Relaxed surfaces of HfNbB3 (Cmcm)

Miller indices refer to the conventional cell with roughly a = 3.4 Å, b = 19.7 Å, c = 3.2 Å. A slab's termination, or an adsorbate's site, needn't be the most stable one. Unless it was free, the lattice is the bulk crystal's, which may come from another functional.

A (010) slab (6 B, 2 Hf and 2 Nb atoms), relaxed in RPBE:
10
Lattice="3.178 0 0 0 3.4159 0 0 0 23.0607" pbc="T T F"
Nb 2.383 0 7.55
B 0.794 1.708 8.273
B 2.383 1.708 9.199
Hf 0.794 0 10.151
B 2.383 1.708 11.079
B 0.794 1.708 11.982
Hf 2.383 0 12.91
B 0.794 1.708 13.861
B 2.383 1.708 14.788
Nb 0.794 0 15.511

A (010) slab with H added as an adsorbate (24 B, 1 H, 8 Hf and 8 Nb atoms), relaxed in RPBE with the first 20 atoms held:
41
Lattice="0 6.8319 0 -6.356 -3.4159 0 0 0 23.0607" pbc="T T F"
Nb -3.972 0 6.3
Nb -0.794 0 6.3
Nb -3.972 3.416 6.3
Nb -0.794 3.416 6.3
B -5.561 -1.708 7.023
B -5.561 1.708 7.023
B -2.383 1.708 7.023
B -2.383 5.124 7.023
B -3.972 -1.708 7.949
B -3.972 1.708 7.949
B -0.794 1.708 7.949
B -0.794 5.124 7.949
Hf -5.561 0 8.901
Hf -2.383 0 8.901
Hf -5.561 3.416 8.901
Hf -2.383 3.416 8.901
B -3.972 -1.708 9.829
B -3.972 1.708 9.829
B -0.794 1.708 9.829
B -0.794 5.124 9.829
B -5.564 -1.71 10.731
B -5.564 1.71 10.731
B -2.381 1.71 10.731
B -2.381 5.122 10.731
Hf -3.972 0 11.65
Hf -0.798 0 11.665
Hf -3.972 3.416 11.653
Hf -0.791 3.416 11.665
B -5.564 -1.712 12.616
B -5.564 1.712 12.616
B -2.381 1.712 12.616
B -2.381 5.12 12.616
B -3.972 -1.679 13.503
B -3.972 1.679 13.503
B -0.794 1.708 13.556
B -0.794 5.124 13.556
Nb -5.537 0 14.253
Nb -2.408 0 14.253
Nb -5.463 3.416 14.304
Nb -2.482 3.416 14.304
H -3.972 3.416 15.602

A (010) slab with H added as an adsorbate (24 B, 1 H, 8 Hf and 8 Nb atoms), relaxed in RPBE with the first 20 atoms held:
41
Lattice="0 6.8319 0 -6.356 -3.4159 0 0 0 23.0607" pbc="T T F"
Nb -3.972 0 6.3
Nb -0.794 0 6.3
Nb -3.972 3.416 6.3
Nb -0.794 3.416 6.3
B -5.561 -1.708 7.023
B -5.561 1.708 7.023
B -2.383 1.708 7.023
B -2.383 5.124 7.023
B -3.972 -1.708 7.949
B -3.972 1.708 7.949
B -0.794 1.708 7.949
B -0.794 5.124 7.949
Hf -5.561 0 8.901
Hf -2.383 0 8.901
Hf -5.561 3.416 8.901
Hf -2.383 3.416 8.901
B -3.972 -1.708 9.829
B -3.972 1.708 9.829
B -0.794 1.708 9.829
B -0.794 5.124 9.829
B -5.561 -1.707 10.731
B -5.561 1.707 10.731
B -2.383 1.708 10.731
B -2.383 5.124 10.731
Hf -3.977 0 11.663
Hf -0.797 0 11.661
Hf -3.97 3.416 11.661
Hf -0.79 3.416 11.663
B -5.561 -1.707 12.62
B -5.561 1.707 12.62
B -2.383 1.708 12.605
B -2.383 5.124 12.605
B -3.974 -1.711 13.534
B -3.974 1.711 13.534
B -0.793 1.705 13.534
B -0.793 5.127 13.534
Nb -2.377 0 14.24
Nb -2.39 3.416 14.24
Nb -5.561 0 14.279
Nb -5.561 3.416 14.343
H -5.561 3.416 16.209

A (010) slab with OH added as an adsorbate (24 B, 1 H, 8 Hf, 8 Nb and 1 O atoms), relaxed in RPBE with the first 20 atoms held:
42
Lattice="0 6.8319 0 -6.356 -3.4159 0 0 0 23.0607" pbc="T T F"
Nb -3.972 0 6.3
Nb -0.794 0 6.3
Nb -3.972 3.416 6.3
Nb -0.794 3.416 6.3
B -5.561 -1.708 7.023
B -5.561 1.708 7.023
B -2.383 1.708 7.023
B -2.383 5.124 7.023
B -3.972 -1.708 7.949
B -3.972 1.708 7.949
B -0.794 1.708 7.949
B -0.794 5.124 7.949
Hf -5.561 0 8.901
Hf -2.383 0 8.901
Hf -5.561 3.416 8.901
Hf -2.383 3.416 8.901
B -3.972 -1.708 9.829
B -3.972 1.708 9.829
B -0.794 1.708 9.829
B -0.794 5.124 9.829
B -5.559 -1.711 10.73
B -5.559 1.71 10.732
B -2.386 1.705 10.73
B -2.386 5.126 10.732
Hf -3.976 0 11.664
Hf -0.794 -0.001 11.661
Hf -3.969 3.416 11.664
Hf -0.794 3.415 11.651
B -5.56 -1.714 12.611
B -5.558 1.713 12.617
B -2.385 1.702 12.611
B -2.387 5.129 12.617
B -0.794 1.742 13.499
B -0.794 5.088 13.504
B -3.976 -1.71 13.557
B -3.969 1.706 13.557
Nb -5.568 -0.006 14.252
Nb -2.309 0.001 14.318
Nb -5.636 3.417 14.318
Nb -2.377 3.41 14.252
O -0.794 -0.032 15.928
H -0.794 0.82 16.402

A (010) slab with OH added as an adsorbate (24 B, 1 H, 8 Hf, 8 Nb and 1 O atoms), relaxed in RPBE with the first 20 atoms held:
42
Lattice="0 6.8319 0 -6.356 -3.4159 0 0 0 23.0607" pbc="T T F"
Nb -3.972 0 6.3
Nb -0.794 0 6.3
Nb -3.972 3.416 6.3
Nb -0.794 3.416 6.3
B -5.561 -1.708 7.023
B -5.561 1.708 7.023
B -2.383 1.708 7.023
B -2.383 5.124 7.023
B -3.972 -1.708 7.949
B -3.972 1.708 7.949
B -0.794 1.708 7.949
B -0.794 5.124 7.949
Hf -5.561 0 8.901
Hf -2.383 0 8.901
Hf -5.561 3.416 8.901
Hf -2.383 3.416 8.901
B -3.972 -1.708 9.829
B -3.972 1.708 9.829
B -0.794 1.708 9.829
B -0.794 5.124 9.829
B -5.562 -1.709 10.73
B -5.562 1.709 10.73
B -2.383 1.707 10.732
B -2.383 5.125 10.732
Hf -3.978 0 11.661
Hf -0.789 0 11.667
Hf -3.974 3.416 11.661
Hf -0.79 3.416 11.662
B -5.562 -1.711 12.62
B -5.562 1.711 12.62
B -2.384 1.707 12.6
B -2.384 5.125 12.6
B -3.977 -1.715 13.539
B -3.977 1.715 13.539
B -0.791 1.704 13.541
B -0.791 5.128 13.541
Nb -2.405 0 14.226
Nb -2.37 3.416 14.222
Nb -5.561 0 14.262
Nb -5.555 3.416 14.416
O -5.666 3.416 16.35
H -6.026 3.416 17.245
